Trigonal RaCoO6At from first principles

The starting structure is a guess, made by putting other elements into another crystal's structure, with its cell estimated from like compounds, by learned potentials and a fit to DFT's volumes.

Structure relaxed by HSE06 in our DFT code. Relaxed separately: r2SCAN (our DFT code) and the machine-learned potential PET-MAD-S 1.6.

Computing times, on virtual CPUs of a shared AMD EPYC server
Method | k-points | One run
HSE06 (our DFT code) | 6×6×4 | 1.7 min on 6 CPUs
HSE06 (VASP) | 4×4×3 | not given
r2SCAN (our DFT code) | 6×6×4 | 52 s on 1 CPU
SCAN+rVV10 (VASP) | 6×6×4 | not given
r2SCAN+rVV10 (our DFT code) | 6×6×4 | 47 s on 1 CPU
HSE12 (VASP) | 4×4×3 | not given
PET-MAD-S 1.6 | n/a | under 1 s on 1 CPU
One run is the wall time to compute the 9-atom cell from scratch, at fixed geometry with those k-points, plus any analysis of its bands, orbitals and charges, which differs between methods. Semilocal runs correct the energies, forces and stresses of HSE06 (VASP) and HSE12 (VASP) for a coarse k-mesh, and a single run's time leaves them out.

The properties listed below are for a state with no moment on Co. Spin-orbit coupling is left out of the properties listed below, though the crystal holds Ra. Spin-orbit coupling splits the 6p bands of At by 2 eV or more, so the gaps, masses and densities of states of a method without it are rough.

{"space_group": "P312 (No. 149)", "abc_angstrom": [5.169, 5.169, 6.047], "angles": [90, 90, 120], "sites": [["O", "6l", 0.0124, 0.6249, 0.3184], ["Co", "1d", 0.3333, 0.6667, 0.5], ["At", "1f", 0.6667, 0.3333, 0.5], ["Ra", "1a", 0, 0, 0]]}

At 0 K, PBEsol in our DFT code finds no imaginary vibration at the zone centre.

Property | HSE06 | r2SCAN | PET-MAD-S 1.6
Band gap (eV) | 2.56 | 0.87 | n/a
Formation energy (eV/atom) | −1.146 | −1.286 | n/a
Volume per atom (Å³) | 15.54 | 15.69 | 15.44
Bulk modulus (GPa) | n/a | n/a | 86
Harmonic-mean electron mass (m_e) | n/a | 1.180 | n/a

In HSE06 the gap is indirect; the conduction edge is mainly O p and At s. The hybrid HSE12 in the program VASP disagrees on the harmonic-mean electron mass, giving 0.774 m_e.